Relaxed point defects in NSr2F2K (P-3m1)

Each is one defect in a periodic cell, named by the atoms that it adds and removes. Nearby atoms may have rearranged, and its site needn't be the most stable one. Unless it was free, the lattice is the bulk crystal's, which may come from another functional.

One F vacancy (F17K9N9Sr18, charge -1), loosely relaxed in r2SCAN:
53
Lattice="5.651 -3.2626 -9.1945 0 6.5252 -9.1945 5.651 3.2626 9.1945" pbc="T T T"
K 5.653 3.202 -13.841
F 5.65 -1.085 -12.231
Sr 5.649 1.103 -10.557
Sr 3.783 4.354 -10.555
Sr 7.528 4.356 -10.558
N 5.651 -3.256 -9.178
N 3.768 -0.001 -9.18
N 7.527 0 -9.183
N 1.886 3.269 -9.201
N 5.654 3.259 -9.167
N 9.41 3.265 -9.202
N 3.768 6.525 -9.167
N 7.537 6.528 -9.167
Sr 5.652 -1.087 -7.808
Sr 3.769 2.182 -7.822
Sr 7.529 2.176 -7.819
Sr 1.887 5.44 -7.823
Sr 5.652 5.435 -7.819
Sr 9.413 5.442 -7.824
F 5.653 1.172 -6.231
F 1.959 7.569 -6.233
F 9.346 7.566 -6.23
F 3.772 4.354 -6.134
F 7.531 4.353 -6.132
F 5.648 7.608 -6.134
K 3.715 0.03 -4.65
K 7.586 0.029 -4.647
K 5.65 3.24 -4.569
K 1.871 3.255 -4.616
K 9.429 3.258 -4.612
K 3.747 6.537 -4.563
K 7.551 6.538 -4.572
F 3.708 2.258 -3.021
F 7.598 2.253 -3.022
F 1.92 5.343 -3.019
F 9.377 5.349 -3.024
F 5.657 5.437 -3.041
F 7.438 8.709 -3.021
Sr 1.897 1.078 -1.361
Sr 5.652 1.079 -1.359
Sr 9.41 1.08 -1.36
Sr 3.762 4.342 -1.362
Sr 7.544 4.345 -1.366
Sr 5.65 7.627 -1.364
N 5.648 3.26 -0.002
Sr 5.649 5.44 1.35
Sr 3.765 2.171 1.37
Sr 7.53 2.171 1.373
F 3.814 4.383 3.008
F 7.479 4.38 2.999
F 5.643 7.557 3.005
K 5.653 3.277 4.581
F 3.867 2.193 6.171

One N vacancy (F18K9N8Sr18, charge +3), loosely relaxed in r2SCAN:
53
Lattice="5.651 -3.2626 -9.1945 0 6.5252 -9.1945 5.651 3.2626 9.1945" pbc="T T T"
F 5.647 1.178 -15.428
F 3.849 4.298 -15.431
F 7.458 4.304 -15.423
K 5.65 3.261 -13.747
Sr 5.642 1.089 -10.603
Sr 3.762 4.348 -10.598
Sr 7.53 4.354 -10.604
N 5.653 3.261 -9.185
Sr 3.763 2.171 -7.845
Sr 7.535 2.169 -7.839
Sr 5.647 5.436 -7.84
Sr 5.651 -0.869 -7.684
Sr 2.066 5.329 -7.693
Sr 9.226 5.322 -7.691
F 1.906 1.102 -6.19
F 5.648 1.095 -6.184
F 9.39 1.1 -6.186
F 3.768 4.344 -6.191
F 7.527 4.343 -6.186
F 5.648 7.582 -6.191
K 3.75 -0.027 -4.602
K 7.545 -0.025 -4.598
K 1.852 3.262 -4.602
K 5.647 3.265 -4.597
K 9.448 3.26 -4.598
K 3.752 6.544 -4.601
K 7.545 6.548 -4.602
F 5.647 -1.058 -3.011
F 3.77 2.175 -3.011
F 7.53 2.176 -3.016
F 1.909 5.418 -3.006
F 5.65 5.434 -3.01
F 9.387 5.423 -3.013
Sr 2.074 1.19 -1.508
Sr 9.227 1.19 -1.515
Sr 5.65 7.396 -1.506
Sr 5.655 1.087 -1.361
Sr 3.773 4.344 -1.358
Sr 7.537 4.343 -1.36
N 3.678 -0.001 -0.003
N 7.625 -0.001 0
N 1.833 3.184 -0.011
N 9.464 3.175 -0.004
N 5.651 3.259 -0.01
N 3.807 6.6 -0.008
N 7.485 6.6 -0.003
Sr 3.76 2.176 1.401
Sr 7.536 2.171 1.402
Sr 5.644 5.437 1.401
K 5.651 3.26 4.548
F 3.841 2.211 6.218
F 7.457 2.218 6.227
F 5.653 5.343 6.233

One N vacancy (F18K9N8Sr18, charge +1), relaxed in r2SCAN:
53
Lattice="5.651 -3.2626 -9.1945 0 6.5252 -9.1945 5.651 3.2626 9.1945" pbc="T T T"
K 5.649 3.261 -13.813
F 5.649 -1.074 -12.228
F 3.76 2.171 -12.231
F 7.538 2.168 -12.23
F 1.894 5.431 -12.227
F 5.651 5.443 -12.232
F 9.402 5.43 -12.231
Sr 5.649 1.091 -10.591
Sr 3.768 4.347 -10.591
Sr 7.527 4.344 -10.592
N 5.647 3.26 -9.194
N 3.73 6.521 -9.195
Sr 5.65 -0.969 -7.783
Sr 3.771 2.173 -7.835
Sr 7.53 2.174 -7.838
Sr 1.985 5.377 -7.773
Sr 5.648 5.429 -7.837
Sr 9.314 5.372 -7.784
F 5.65 1.084 -6.166
F 3.766 4.347 -6.164
F 7.533 4.348 -6.167
K 3.762 -0.007 -4.599
K 7.536 -0.007 -4.601
K 1.875 3.259 -4.6
K 5.65 3.26 -4.6
K 9.423 3.261 -4.601
K 3.763 6.53 -4.599
K 7.537 6.53 -4.6
F 3.765 2.175 -3.032
F 7.533 2.173 -3.035
F 5.648 5.436 -3.034
Sr 1.985 1.145 -1.417
Sr 5.647 1.087 -1.364
Sr 9.314 1.145 -1.423
Sr 3.768 4.346 -1.361
Sr 7.53 4.345 -1.365
Sr 5.646 7.491 -1.419
N 7.567 -0.002 -0.005
N 1.865 3.231 -0.004
N 9.433 3.23 -0.005
N 5.65 3.259 -0.008
N 3.783 6.552 -0.005
N 7.516 6.553 0
Sr 3.769 2.175 1.391
Sr 7.53 2.174 1.388
Sr 5.647 5.428 1.392
F 1.895 1.092 3.03
F 5.651 1.079 3.03
F 9.41 1.091 3.025
F 3.76 4.35 3.031
F 7.537 4.351 3.03
F 5.649 7.597 3.029
K 5.65 3.26 4.614

One N vacancy (F18K9N8Sr18, charge +2, atomic moments summing to 0.2 μB), loosely relaxed in r2SCAN:
53
Lattice="5.651 -3.2626 -9.1945 0 6.5252 -9.1945 5.651 3.2626 9.1945" pbc="T T T"
K 5.647 3.262 -13.776
Sr 5.651 1.093 -10.595
Sr 3.764 4.347 -10.591
Sr 7.53 4.344 -10.597
N 5.65 3.262 -9.185
N 7.591 6.52 -9.197
Sr 5.651 -0.95 -7.756
Sr 3.763 2.173 -7.842
Sr 7.535 2.17 -7.842
Sr 2.004 5.366 -7.759
Sr 5.645 5.437 -7.838
Sr 9.296 5.365 -7.76
F 1.9 1.094 -6.175
F 5.648 1.061 -6.19
F 9.399 1.094 -6.174
F 3.742 4.359 -6.189
F 7.554 4.36 -6.192
F 1.842 7.586 -6.201
F 5.65 7.592 -6.175
K 3.755 -0.021 -4.599
K 7.543 -0.022 -4.599
K 1.859 3.258 -4.599
K 5.649 3.261 -4.601
K 9.44 3.261 -4.601
K 3.757 6.543 -4.599
K 7.543 6.542 -4.6
F 5.649 -1.07 -3.024
F 11.299 2.125 -2.996
F 3.746 2.162 -3.009
F 7.555 2.162 -3.011
F 1.897 5.426 -3.029
F 9.4 5.426 -3.025
F 5.65 5.459 -3.007
F 7.493 8.722 -3
Sr 5.652 1.084 -1.36
Sr 2.005 1.155 -1.442
Sr 9.293 1.153 -1.441
Sr 7.537 4.347 -1.358
Sr 3.759 4.35 -1.361
Sr 5.647 7.472 -1.442
N 3.706 -0.001 -0.002
N 1.851 3.207 -0.003
N 9.45 3.207 -0.004
N 5.646 3.262 -0.018
N 3.797 6.574 -0.002
N 7.499 6.575 -0.001
Sr 3.77 2.175 1.395
Sr 7.53 2.174 1.388
Sr 5.649 5.427 1.396
F 9.456 1.062 2.992
F 5.65 7.658 2.992
K 5.651 3.261 4.576
F 3.807 2.198 6.194

One Sr vacancy (F18K9N9Sr17, charge -1, atomic moments summing to 0.7 μB), relaxed in r2SCAN:
53
Lattice="5.651 -3.2626 -9.1945 0 6.5252 -9.1945 5.651 3.2626 9.1945" pbc="T T T"
K 5.651 3.344 -13.903
F 3.789 2.191 -12.258
F 7.516 2.213 -12.273
F 5.635 -1.081 -12.229
F 5.656 5.436 -12.242
Sr 3.761 4.362 -10.555
Sr 5.703 1.062 -10.523
Sr 7.541 4.339 -10.546
N 1.908 3.244 -9.176
N 5.644 3.258 -9.186
Sr 7.516 2.114 -7.824
Sr 3.809 2.171 -7.795
Sr 5.645 5.439 -7.82
Sr 1.844 5.497 -7.819
Sr 9.447 5.486 -7.821
F 1.891 1.084 -6.136
F 5.638 1.333 -6.085
F 0.006 4.35 -6.132
F 3.767 4.347 -6.135
F 7.529 4.359 -6.139
F 2.105 7.483 -6.08
F 9.206 7.499 -6.087
F 5.659 7.61 -6.134
K 3.833 -0.039 -4.691
K 7.46 -0.041 -4.715
K 1.895 3.263 -4.568
K 9.41 3.271 -4.593
K 7.502 6.498 -4.55
K 5.662 3.314 -4.549
K 3.831 6.492 -4.546
F 1.924 -1.088 -3.074
F 9.38 -1.085 -3.077
F 3.791 2.137 -3.077
F 7.536 2.148 -3.063
F 5.699 5.427 -3.013
Sr 9.436 1.048 -1.351
Sr 5.63 1.089 -1.36
Sr 3.813 4.375 -1.397
Sr 7.516 4.365 -1.376
Sr 5.655 7.576 -1.39
Sr 1.803 1.145 -1.276
N 2.043 3.379 -0.156
N 9.299 3.318 -0.125
N 5.62 9.618 -0.147
N 3.753 0.006 0.016
N 7.528 0.003 0.003
N 5.692 3.257 0.017
N 3.78 6.532 0.016
Sr 7.556 2.139 1.396
Sr 3.691 2.19 1.368
Sr 5.656 5.437 1.378
F 3.773 4.348 3.063
K 5.659 3.253 4.621

One interstitial F atom (F19K9N9Sr18, charge -1), loosely relaxed in r2SCAN:
55
Lattice="5.651 -3.2626 -9.1945 0 6.5252 -9.1945 5.651 3.2626 9.1945" pbc="T T T"
F 7.172 4.135 -15.434
K 5.596 3.23 -13.719
F 5.675 -1.058 -12.233
F 3.773 2.175 -12.164
F 1.924 5.438 -12.233
F 5.622 5.442 -12.23
F 9.42 5.44 -11.99
Sr 7.549 4.347 -10.576
Sr 5.655 1.088 -10.538
Sr 3.77 4.346 -10.534
N 3.774 0.001 -9.19
N 7.525 0 -9.209
N 5.654 3.26 -9.191
N 3.767 6.511 -9.211
Sr 5.652 -1.11 -7.824
Sr 3.767 2.177 -7.831
Sr 7.555 2.18 -7.828
Sr 1.872 5.441 -7.825
Sr 5.666 5.447 -7.825
Sr 9.425 5.436 -7.84
F 9.419 1.51 -6.235
F 6.019 7.399 -6.236
F 1.912 1.098 -6.147
F 5.622 1.104 -6.15
F 3.769 4.315 -6.146
F 7.551 4.356 -6.145
F 11.289 4.358 -6.14
F 9.42 7.595 -6.141
K 3.77 -0.012 -4.61
K 7.503 0.02 -4.592
K 1.877 3.264 -4.613
K 5.663 3.267 -4.611
K 3.773 6.487 -4.59
K 9.421 3.331 -4.524
K 7.597 6.487 -4.524
F 3.771 2.174 -3.069
F 7.518 2.201 -3.039
F 1.872 5.402 -3.043
F 5.67 5.402 -3.035
Sr 1.882 1.084 -1.372
Sr 5.655 1.088 -1.363
Sr 9.422 1.076 -1.376
Sr 3.764 4.353 -1.368
Sr 5.64 7.62 -1.381
Sr 7.54 4.344 -1.34
N 7.541 -0.01 -0.029
N 5.662 3.272 -0.014
N 3.773 6.528 -0.026
N 7.533 6.522 -0.002
Sr 3.77 2.172 1.333
Sr 7.536 2.152 1.365
Sr 5.638 5.445 1.373
F 3.767 2.174 3.663
K 5.682 3.278 4.609
N 5.653 3.259 9.167

One interstitial N atom (F18K9N10Sr18, charge +1, atomic moments summing to 1.2 μB), loosely relaxed in r2SCAN:
55
Lattice="5.651 -3.2626 -9.1945 0 6.5252 -9.1945 5.651 3.2626 9.1945" pbc="T T T"
K 5.645 3.245 -13.829
F 1.983 5.434 -12.263
F 3.773 2.148 -12.231
F 5.703 5.425 -12.23
Sr 5.673 1.084 -10.603
Sr 3.777 4.345 -10.6
Sr 7.54 4.327 -10.558
N 3.823 -0.054 -9.194
N 1.88 3.288 -9.195
N 5.666 3.251 -9.183
N 7.549 6.5 -9.159
N 10.955 6.333 -8.709
Sr 5.715 -1.013 -7.82
Sr 7.526 2.11 -7.837
Sr 3.783 2.159 -7.85
Sr 1.986 5.415 -7.831
Sr 5.613 5.425 -7.826
Sr 9.147 5.26 -7.624
F 5.701 1.033 -6.193
F 1.926 1.089 -6.154
F 3.752 4.386 -6.195
F 7.471 4.282 -6.076
F 9.363 7.591 -6.125
K 3.829 -0.029 -4.633
K 7.579 -0.043 -4.597
K 9.447 3.211 -4.561
K 1.9 3.291 -4.629
K 5.673 3.254 -4.594
K 3.773 6.543 -4.596
K 7.519 6.529 -4.557
F 0.06 2.211 -3.053
F 3.877 2.219 -3.118
F 7.595 2.116 -3.001
F 1.91 5.451 -3.044
F 5.648 5.473 -2.988
F 3.816 8.697 -2.986
Sr 2.206 1.239 -1.569
Sr 5.736 1.082 -1.36
Sr 9.358 1.083 -1.363
Sr 3.819 4.385 -1.354
Sr 5.634 7.523 -1.363
Sr 7.572 4.336 -1.344
N 0.392 0.177 -0.48
N 3.799 0.001 -0.027
N 1.917 3.242 -0.037
N 5.684 3.26 -0.007
N 3.781 6.516 0.041
Sr 3.814 2.178 1.367
Sr 7.571 2.161 1.406
Sr 5.68 5.426 1.419
F 1.886 1.064 2.99
F 5.65 1.086 3.043
F 3.789 4.317 3.046
F 5.637 7.559 3.066
K 5.703 3.267 4.642

One interstitial N atom (F18K9N10Sr18, charge -1), loosely relaxed in r2SCAN:
55
Lattice="5.651 -3.2626 -9.1945 0 6.5252 -9.1945 5.651 3.2626 9.1945" pbc="T T T"
K 5.715 3.241 -13.855
F 5.616 -0.948 -12.306
F 3.798 2.227 -12.253
F 5.639 5.41 -12.248
F 1.9 5.452 -12.181
Sr 5.658 1.062 -10.553
Sr 7.583 4.393 -10.564
Sr 3.814 4.334 -10.501
N 5.707 3.261 -9.175
N 1.967 3.225 -9.123
N 3.871 6.504 -9.135
N 0.47 6.271 -8.724
Sr 5.628 -1.154 -7.889
Sr 9.478 5.531 -7.886
Sr 3.829 2.125 -7.812
Sr 7.565 2.191 -7.818
Sr 5.745 5.451 -7.809
Sr 2.147 5.317 -7.607
F 3.776 -2.161 -6.157
F 1.897 1.058 -6.091
F 5.63 1.06 -6.144
F 9.413 1.107 -6.114
F 7.558 4.416 -6.14
F 0.082 4.215 -6.016
F 3.874 4.309 -6.02
K 3.771 -0.018 -4.569
K 7.493 0.018 -4.61
K 5.669 3.27 -4.577
K 9.4 3.322 -4.621
K 7.568 6.566 -4.569
K 1.949 3.219 -4.512
K 3.846 6.532 -4.525
F 9.314 -1.094 -3.115
F 7.463 2.24 -3.125
F 3.796 2.131 -2.996
F 1.923 5.444 -3.033
F 5.711 5.463 -3.012
Sr 9.197 1.24 -1.541
Sr 5.611 1.104 -1.333
Sr 3.789 4.37 -1.331
Sr 7.514 4.43 -1.333
Sr 1.852 1.016 -1.237
Sr 5.72 7.707 -1.244
N 10.856 0.281 -0.401
N 7.481 0.04 -0.011
N 1.903 3.267 0.027
N 5.639 3.293 0.032
N 9.369 3.327 -0.017
N 3.793 6.552 0.021
Sr 3.765 2.157 1.415
Sr 7.522 2.21 1.36
Sr 5.679 5.49 1.413
F 5.699 1.128 3.108
F 2.033 1.127 3.16
K 5.626 3.307 4.695

One interstitial N atom (F18K9N10Sr18, charge -3), loosely relaxed in r2SCAN:
55
Lattice="5.651 -3.2626 -9.1945 0 6.5252 -9.1945 5.651 3.2626 9.1945" pbc="T T T"
K 5.715 3.306 -13.892
F 7.52 4.356 -12.673
Sr 5.668 1.086 -10.649
Sr 3.773 4.366 -10.643
Sr 7.544 4.352 -10.427
N 5.637 3.254 -9.201
Sr 3.755 2.166 -7.965
Sr 7.54 2.107 -7.865
Sr 5.594 5.469 -7.862
Sr 9.478 5.471 -7.87
Sr 5.743 -1.139 -7.836
Sr 1.889 5.541 -7.837
F 5.586 1.195 -6.248
F 3.827 4.24 -6.245
F 7.534 4.351 -6.166
K 3.708 0.034 -4.795
K 1.88 3.204 -4.792
K 7.527 -0.076 -4.693
K 3.696 6.565 -4.679
K 5.639 3.256 -4.642
K 9.428 3.256 -4.643
K 7.532 6.539 -4.643
F 3.733 2.158 -3.161
F 7.534 2.205 -3.151
F 5.681 5.419 -3.151
F 9.391 5.423 -3.158
F 5.224 -0.841 -3.072
F 1.893 4.957 -3.069
Sr 5.635 1.076 -1.452
Sr 9.431 1.068 -1.451
Sr 7.542 4.351 -1.492
Sr 5.647 7.635 -1.45
Sr 1.892 1.089 -1.408
Sr 3.751 4.339 -1.447
N 3.819 -0.03 -0.142
N 1.88 3.319 -0.142
N 5.695 3.286 -0.145
N 9.392 3.275 -0.148
N 7.53 6.484 -0.146
N 7.53 0.023 -0.004
N 3.79 6.511 -0.007
Sr 7.54 2.191 1.238
Sr 5.666 5.428 1.242
Sr 3.68 2.124 1.355
N 1.891 1.085 2.672
F 9.294 1.087 2.95
F 7.531 4.353 2.875
F 5.772 1.09 2.951
F 3.825 4.453 2.955
F 5.586 7.51 2.951
K 5.705 3.295 4.405
F 7.533 2.211 6.038
F 5.679 5.42 6.037
F 4.184 2.408 6.12
N 5.606 3.236 9.052

One interstitial N atom (F18K9N10Sr18, charge -2, atomic moments summing to 0.7 μB), relaxed in r2SCAN:
55
Lattice="5.651 -3.2626 -9.1945 0 6.5252 -9.1945 5.651 3.2626 9.1945" pbc="T T T"
K 5.655 3.262 -13.894
F 7.524 4.354 -12.818
Sr 5.669 1.083 -10.65
Sr 3.773 4.369 -10.651
Sr 7.535 4.35 -10.539
N 5.643 3.26 -9.236
Sr 5.695 -1.111 -7.878
Sr 7.535 2.135 -7.882
Sr 3.769 2.175 -7.939
Sr 1.884 5.485 -7.877
Sr 5.615 5.46 -7.881
Sr 9.454 5.456 -7.878
F 5.606 1.169 -6.249
F 3.824 4.265 -6.249
F 7.533 4.35 -6.193
K 3.715 0.03 -4.78
K 1.884 3.208 -4.782
K 7.538 -0.004 -4.697
K 5.645 3.257 -4.651
K 3.764 6.527 -4.68
K 7.538 6.532 -4.651
K 9.422 3.261 -4.648
F 3.746 2.165 -3.149
F 7.534 2.21 -3.128
F 1.888 4.982 -3.053
F 5.693 5.414 -3.128
F 9.388 5.421 -3.128
F 5.248 -0.853 -3.049
Sr 1.88 1.088 -1.454
Sr 5.641 1.074 -1.453
Sr 9.431 1.078 -1.457
Sr 3.75 4.347 -1.456
Sr 7.532 4.351 -1.457
Sr 5.649 7.629 -1.455
N 3.773 -0.003 -0.103
N 1.887 3.275 -0.102
N 5.662 3.272 -0.099
N 9.407 3.27 -0.103
N 7.536 6.51 -0.1
N 7.537 0.006 -0.041
N 3.774 6.523 -0.043
Sr 3.729 2.15 1.322
Sr 7.534 2.174 1.254
Sr 5.65 5.44 1.257
N 1.896 1.081 2.801
F 5.753 1.081 2.949
F 9.324 1.085 2.944
F 3.808 4.442 2.948
F 7.53 4.35 2.881
F 5.593 7.531 2.948
K 5.696 3.289 4.414
F 7.532 2.199 6.043
F 5.672 5.427 6.039
F 4.162 2.399 6.144
N 5.638 3.255 9.093

One interstitial K atom (F18K10N9Sr18, charge +1), loosely relaxed in r2SCAN:
55
Lattice="5.651 -3.2626 -9.1945 0 6.5252 -9.1945 5.651 3.2626 9.1945" pbc="T T T"
K 5.543 3.264 -13.82
F 7.323 2.054 -12.342
F 5.645 -1.083 -12.208
F 3.773 2.169 -12.204
Sr 5.644 1.08 -10.603
Sr 7.432 4.409 -10.615
Sr 3.765 4.371 -10.54
N 5.672 3.285 -9.243
N 7.526 6.495 -9.24
N 3.764 6.53 -8.989
Sr 5.638 -1.078 -7.859
Sr 3.768 2.166 -7.861
Sr 7.55 2.182 -7.926
Sr 1.736 5.346 -7.892
Sr 5.8 5.35 -7.892
Sr 9.425 5.422 -7.927
F 5.66 1.094 -6.262
F 7.585 4.321 -6.24
F 7.304 -2.044 -6.091
F 3.765 4.089 -6.084
K 3.767 6.528 -6.135
K 3.771 0 -4.685
K 7.483 0.093 -4.628
K 1.826 3.169 -4.626
K 5.712 3.173 -4.628
K 9.418 3.264 -4.606
K 7.647 6.519 -4.627
K 3.776 6.524 -3.391
F 9.42 -0.838 -3.141
F 5.876 5.311 -3.136
F 1.945 -1.055 -3.044
F 5.596 -1.052 -3.036
F 3.773 2.107 -3.042
F 7.542 2.176 -3.014
Sr 1.899 1.081 -1.353
Sr 9.42 1.106 -1.406
Sr 3.758 4.224 -1.424
Sr 7.557 4.336 -1.412
Sr 5.76 7.684 -1.421
Sr 5.637 1.083 -1.346
N 3.777 6.521 -0.274
N 1.913 3.266 -0.044
N 5.622 3.277 -0.047
N 9.424 3.267 -0.032
N 7.513 6.542 -0.05
N 5.664 9.765 -0.045
Sr 7.547 2.184 1.327
Sr 3.771 2.351 1.304
Sr 5.64 5.449 1.277
F 9.418 1.079 2.931
F 7.53 4.353 2.934
F 3.764 4.408 2.961
F 5.603 7.589 2.964
F 5.882 1.22 3.11
K 5.703 3.361 4.567

One interstitial Sr atom (F18K9N9Sr19, charge +2), loosely relaxed in r2SCAN:
55
Lattice="5.651 -3.2626 -9.1945 0 6.5252 -9.1945 5.651 3.2626 9.1945" pbc="T T T"
F 7.533 4.351 -14.858
K 5.58 3.224 -13.755
F 3.764 2.174 -12.224
Sr 5.67 1.097 -10.605
Sr 3.784 4.361 -10.597
Sr 7.542 4.352 -10.606
N 5.647 3.254 -9.227
N 0.048 6.549 -9.122
Sr 3.768 2.181 -7.908
Sr 5.184 -0.82 -7.755
Sr 7.539 2.197 -7.832
Sr 1.885 4.891 -7.751
Sr 5.666 5.424 -7.835
Sr 9.399 5.428 -7.837
F 5.557 1.133 -6.19
F 3.759 4.247 -6.183
F 7.535 4.35 -6.187
K 3.751 0.01 -4.598
K 7.53 0.082 -4.561
K 1.882 3.244 -4.596
K 5.655 3.262 -4.601
K 9.417 3.266 -4.603
K 3.838 6.484 -4.562
K 7.536 6.523 -4.603
F 5.592 -1.055 -3.004
F 1.886 -1.049 -3.032
F 0.032 2.156 -3.035
F 3.733 2.156 -3.033
F 7.539 2.181 -3.029
F 1.884 5.373 -3.007
F 5.657 5.436 -3.03
Sr 1.876 1.09 -1.623
Sr 7.537 4.349 -1.493
Sr 5.651 1.068 -1.411
Sr 9.419 1.062 -1.407
Sr 3.749 4.364 -1.411
Sr 5.625 7.626 -1.415
N 5.703 3.294 -0.097
N 9.366 3.292 -0.098
N 7.526 6.465 -0.101
N 7.532 0.014 -0.029
N 3.784 6.516 -0.028
N 3.728 0.027 0.072
N 1.884 3.213 0.073
Sr 1.89 1.086 1.192
Sr 7.536 2.174 1.292
Sr 5.653 5.433 1.295
Sr 4.242 2.454 1.448
F 5.735 1.144 3.009
F 9.335 1.144 3.008
F 3.857 4.394 3.016
F 7.534 4.352 2.979
F 5.657 7.514 3.009
K 5.67 3.272 4.598
F 3.824 2.211 6.182

F in place of one N atom (F19K9N8Sr18, charge +2), loosely relaxed in r2SCAN:
54
Lattice="5.651 -3.2626 -9.1945 0 6.5252 -9.1945 5.651 3.2626 9.1945" pbc="T T T"
F 3.831 4.306 -15.412
F 7.479 4.316 -15.406
K 5.652 3.258 -13.769
F 5.647 5.448 -12.223
Sr 5.647 1.094 -10.59
Sr 3.772 4.347 -10.585
Sr 7.535 4.352 -10.588
N 7.493 -0.064 -9.202
N 5.656 3.26 -9.186
N 9.448 3.319 -9.192
N 3.693 6.522 -9.194
Sr 5.646 -0.977 -7.765
Sr 3.755 2.168 -7.845
Sr 7.543 2.162 -7.838
Sr 1.979 5.378 -7.764
Sr 5.648 5.441 -7.84
Sr 9.317 5.385 -7.776
F 5.645 1.049 -6.194
F 3.735 4.364 -6.195
F 7.567 4.367 -6.198
F 11.295 4.414 -6.218
K 3.75 -0.022 -4.598
K 7.545 -0.02 -4.599
K 1.856 3.261 -4.6
K 5.653 3.26 -4.603
K 9.441 3.262 -4.599
K 3.756 6.543 -4.6
K 7.543 6.544 -4.602
F 3.739 2.159 -3.007
F 7.566 2.158 -3.001
F 1.896 5.431 -3.023
F 9.404 5.432 -3.027
F 5.653 5.47 -3.006
Sr 1.985 1.143 -1.437
Sr 5.648 1.071 -1.362
Sr 9.315 1.132 -1.428
Sr 3.763 4.353 -1.355
Sr 7.542 4.355 -1.354
Sr 5.639 7.493 -1.432
F 0.007 0.001 -0.004
N 7.597 0 0
N 9.457 3.197 -0.009
N 5.652 3.253 -0.017
N 7.496 6.592 -0.006
Sr 3.769 2.178 1.384
Sr 7.536 2.176 1.383
Sr 5.653 5.424 1.379
F 5.649 1.074 3.014
F 3.756 4.359 3.021
F 7.545 4.357 3.018
K 5.652 3.261 4.567
F 3.832 2.212 6.202
F 7.474 2.202 6.207
F 5.649 5.364 6.214

F in place of one K atom (F19K8N9Sr18, charge -2), loosely relaxed in r2SCAN:
54
Lattice="5.651 -3.2626 -9.1945 0 6.5252 -9.1945 5.651 3.2626 9.1945" pbc="T T T"
F 3.671 2.119 -11.943
Sr 5.65 1.128 -10.578
Sr 3.792 4.331 -10.581
Sr 7.533 4.35 -10.569
N 3.782 0.013 -9.232
N 7.539 0.01 -9.181
N 1.905 3.264 -9.227
N 5.667 3.276 -9.172
N 3.783 6.52 -9.179
Sr 5.627 -1.102 -7.773
Sr 3.766 2.17 -7.831
Sr 7.542 2.191 -7.807
Sr 1.855 5.427 -7.775
Sr 5.668 5.44 -7.801
Sr 9.459 5.463 -7.785
F 3.619 -1.625 -6.317
F 0.427 3.937 -6.308
F 7.399 4.27 -6.192
F 1.934 1.11 -6.123
F 5.677 1.13 -6.127
F 3.819 4.344 -6.129
F 9.945 5.729 -5.492
K 7.519 -0.054 -4.597
K 9.595 3.45 -4.645
K 3.717 6.534 -4.601
K 7.794 6.571 -4.645
K 3.843 0.031 -4.502
K 1.96 3.305 -4.49
K 5.69 3.285 -4.549
F 7.587 2.164 -3.075
F 5.668 5.486 -3.07
F 1.896 -1.042 -3.024
F 0.049 2.154 -3.019
F 3.822 2.195 -2.998
F 5.706 -0.947 -2.911
F 2.037 5.415 -2.911
Sr 5.664 1.08 -1.352
Sr 9.424 1.101 -1.369
Sr 7.541 4.354 -1.392
Sr 5.672 7.616 -1.362
Sr 1.89 1.086 -1.326
Sr 3.764 4.364 -1.349
N 0.018 0.016 -0.017
N 7.543 0.009 0.008
N 5.64 3.257 -0.029
N 3.782 6.527 0.007
Sr 7.522 2.207 1.337
Sr 5.67 5.413 1.339
Sr 3.766 2.171 1.368
F 2.033 1.172 2.942
F 5.652 1.099 3.064
F 3.778 4.344 3.064
K 5.692 3.282 4.583
F 3.799 2.187 6.139

F in place of one Sr atom (F19K9N9Sr17, charge -3), loosely relaxed in r2SCAN:
54
Lattice="5.651 -3.2626 -9.1945 0 6.5252 -9.1945 5.651 3.2626 9.1945" pbc="T T T"
K 5.654 3.339 -13.951
F 5.652 5.437 -12.114
Sr 3.765 4.353 -10.587
Sr 7.534 4.351 -10.583
Sr 5.649 0.992 -10.505
N 1.892 3.265 -9.193
N 5.65 3.263 -9.249
Sr 3.814 2.093 -7.869
Sr 7.487 2.095 -7.869
Sr 5.655 5.438 -7.858
Sr 1.836 5.521 -7.871
Sr 9.466 5.521 -7.87
F 5.652 1.643 -6.182
F 2.38 7.328 -6.184
F 8.931 7.332 -6.185
F 3.79 4.36 -6.146
F 7.515 4.359 -6.144
F 5.655 7.587 -6.144
F 5.66 -1.102 -5.951
K 3.847 -0.046 -4.774
K 7.462 -0.046 -4.765
K 1.911 3.274 -4.619
K 9.396 3.273 -4.62
K 5.653 3.378 -4.511
K 3.873 6.464 -4.508
K 7.436 6.464 -4.511
F 3.792 2.159 -3.122
F 7.516 2.162 -3.119
F 1.887 5.46 -3.119
F 9.42 5.457 -3.119
F 5.655 5.435 -3.004
Sr 5.649 1.088 -1.393
Sr 3.806 4.374 -1.416
Sr 7.494 4.374 -1.416
Sr 5.65 7.567 -1.416
Sr 1.801 1.135 -1.311
Sr 9.5 1.138 -1.311
N 2.052 3.359 -0.207
N 9.253 3.358 -0.205
N 5.651 9.596 -0.209
N 3.77 -0.001 -0.053
N 7.534 0.001 -0.055
N 5.652 3.256 -0.001
N 3.766 6.527 -0.004
Sr 3.673 2.176 1.324
Sr 7.629 2.177 1.325
Sr 5.653 5.438 1.332
F 3.797 4.363 3.033
F 7.504 4.366 3.033
F 5.65 7.579 3.032
K 5.655 3.231 4.577
F 3.749 2.161 6.076
F 7.563 2.16 6.072
F 5.653 5.437 6.082
